Relaxed surfaces of SrY2O4 (Pnma)

Miller indices refer to the conventional cell with roughly a = 10.1 Å, b = 3.4 Å, c = 11.9 Å. A slab's termination, or an adsorbate's site, needn't be the most stable one. Unless it was free, the lattice is the bulk crystal's, which may come from another functional.

A (001) slab (16 O, 4 Sr and 8 Y atoms), relaxed in r2SCAN:
28
Lattice="3.4093 0 0 0 10.0723 0 0 0 26.5127" pbc="T T F"
O 2.557 9.911 7.98
O 0.852 2.929 8.557
Sr 2.557 7.714 8.71
Y 0.852 0.75 8.938
Y 2.557 4.179 8.983
O 0.852 5.837 9.076
O 0.852 8.684 10.248
O 2.557 1.245 10.628
O 2.557 4.401 11.11
Y 0.852 5.941 11.563
Y 2.557 9.361 11.723
Sr 0.852 2.544 11.991
O 2.557 7.178 12.418
O 0.852 9.916 13.015
O 0.852 4.879 13.498
O 2.557 2.142 14.095
Sr 0.852 7.58 14.522
Y 2.557 4.324 14.789
Y 0.852 0.905 14.949
O 2.557 9.437 15.403
O 2.557 6.281 15.885
O 0.852 3.648 16.265
O 0.852 0.801 17.437
Y 2.557 9.215 17.53
Y 0.852 5.786 17.575
Sr 2.557 2.678 17.803
O 0.852 7.965 17.956
O 2.557 4.875 18.533

A (100) slab (32 O, 8 Sr and 16 Y atoms), relaxed in r2SCAN:
56
Lattice="3.4093 0 0 0 11.9203 0 0 0 35.4893" pbc="T T F"
Sr 2.557 1.915 7.934
O 0.852 3.649 8.138
O 0.852 0.218 8.782
Y 2.557 4.653 9.376
O 2.557 6.805 9.473
Y 2.557 10.634 9.509
O 0.852 9.475 10.092
O 2.557 2.506 10.341
Y 0.852 7.306 10.748
O 0.852 4.987 10.937
Y 0.852 1.341 11.032
O 2.557 11.668 11.391
O 2.557 8.069 12.285
Sr 2.557 4.228 12.713
Sr 0.852 10.044 12.698
O 0.852 2.073 13.101
O 0.852 5.708 13.972
Y 2.557 7.275 14.388
Y 2.557 1.359 14.497
O 2.557 11.023 14.45
O 0.852 8.552 15.028
O 2.557 3.393 15.399
O 0.852 0.929 15.997
Y 0.852 4.663 16.012
Y 0.852 10.589 15.981
O 2.557 6.22 16.478
O 2.557 9.847 17.334
Sr 0.852 7.755 17.679
Sr 2.557 1.795 17.811
O 0.852 3.887 18.156
O 0.852 0.26 19.011
Y 2.557 4.629 19.509
O 2.557 6.89 19.493
Y 2.557 10.623 19.477
O 0.852 9.353 20.09
O 2.557 2.592 20.461
O 0.852 5.063 21.039
Y 0.852 7.319 20.993
Y 0.852 1.315 21.102
O 2.557 11.668 21.517
O 2.557 8.033 22.388
Sr 2.557 4.084 22.792
Sr 0.852 10.189 22.776
O 0.852 2.109 23.205
O 0.852 5.708 24.099
Y 2.557 7.301 24.457
O 2.557 10.947 24.552
Y 2.557 1.346 24.742
O 0.852 8.466 25.149
O 2.557 3.515 25.397
O 0.852 0.845 26.016
Y 0.852 4.674 25.981
Y 0.852 10.613 26.113
O 2.557 6.178 26.707
O 2.557 9.609 27.351
Sr 0.852 7.875 27.555

A (302) slab (64 O, 16 Sr and 32 Y atoms), relaxed in r2SCAN with the first 44 atoms held:
112
Lattice="3.4093 0 0 0 41.0444 0 0 0 27.0094" pbc="T T F"
O 2.557 18.879 11.567
Sr 2.557 0.332 11.922
Y 0.852 17.284 11.903
Sr 0.852 20.827 11.874
Y 0.852 37.788 11.91
Y 2.557 3.648 12.023
O 2.557 15.878 11.973
Y 2.557 24.186 12.012
Y 0.852 6.737 12.061
Y 0.852 27.244 12.072
O 0.852 35.552 12.111
Sr 0.852 10.054 12.162
Y 2.557 13.642 12.174
Sr 2.557 30.604 12.21
Y 2.557 34.146 12.182
O 0.852 32.551 12.518
O 2.557 8.056 12.873
O 0.852 4.76 13.152
O 0.852 23.398 13.178
O 2.557 11.684 13.299
O 2.557 26.13 13.262
O 2.557 37.799 13.459
O 0.852 28.96 13.55
O 0.852 14.031 13.71
O 0.852 40.629 13.747
O 2.557 2.317 13.832
O 2.557 20.955 13.857
O 0.852 17.659 14.136
O 2.557 34.208 14.492
Y 0.852 12.073 14.835
Sr 2.557 15.661 14.847
Y 0.852 32.613 14.828
Sr 0.852 36.156 14.799
Y 2.557 18.978 14.948
O 2.557 31.208 14.898
Y 2.557 39.516 14.937
Y 0.852 1.529 14.997
O 0.852 9.837 15.037
Y 0.852 22.067 14.986
Sr 2.557 4.888 15.135
Y 2.557 8.431 15.107
Sr 0.852 25.383 15.087
Y 2.557 28.971 15.099
O 0.852 6.836 15.443
O 0.852 10.01 8.115
O 2.557 31.375 8.229
O 2.557 13.178 8.285
O 2.557 23.711 8.284
O 0.852 38.221 8.286
O 0.852 27.922 8.471
O 2.557 3.575 8.7
Sr 2.557 26.096 8.93
O 2.557 0.565 8.959
Y 0.852 1.9 8.994
Y 0.852 12.068 8.978
Sr 0.852 5.27 9.133
Y 2.557 9.095 9.088
O 0.852 20.305 9.119
Y 0.852 22.744 9.147
Y 2.557 29.289 9.069
Y 0.852 32.294 9.192
Y 2.557 39.213 9.159
Sr 0.852 35.972 9.321
Sr 2.557 15.24 9.377
Y 2.557 18.969 9.365
O 0.852 17.298 9.514
O 2.557 33.907 9.805
O 0.852 7.808 10.019
O 0.852 30.449 10.319
O 2.557 10.802 10.41
O 2.557 37.308 10.469
O 0.852 13.738 10.663
O 0.852 25.123 10.695
O 2.557 22.288 10.752
O 2.557 27.994 10.947
O 0.852 39.791 10.853
O 2.557 5.605 10.97
O 0.852 2.39 11.135
O 2.557 23.325 15.874
O 0.852 20.11 16.039
O 0.852 38.766 16.062
O 2.557 26.968 16.157
O 2.557 0.592 16.315
O 0.852 3.427 16.257
O 2.557 11.977 16.346
O 0.852 29.451 16.54
O 0.852 14.913 16.599
O 2.557 36.311 16.69
O 2.557 17.908 16.991
O 0.852 32.852 17.204
O 2.557 8.417 17.495
Y 0.852 6.746 17.644
Sr 0.852 10.475 17.633
Sr 2.557 30.788 17.688
Y 2.557 34.465 17.818
Y 2.557 2.972 17.862
O 2.557 5.41 17.891
Y 0.852 16.62 17.922
Sr 2.557 20.445 17.876
Y 0.852 27.546 17.851
Y 0.852 37.471 17.94
Y 2.557 13.647 18.031
Y 2.557 23.815 18.015
O 0.852 25.15 18.05
Sr 0.852 40.663 18.079
O 0.852 22.14 18.31
O 2.557 38.837 18.539
O 0.852 2.004 18.726
O 0.852 12.537 18.724
O 2.557 28.539 18.723
O 0.852 35.385 18.781
O 2.557 15.705 18.894
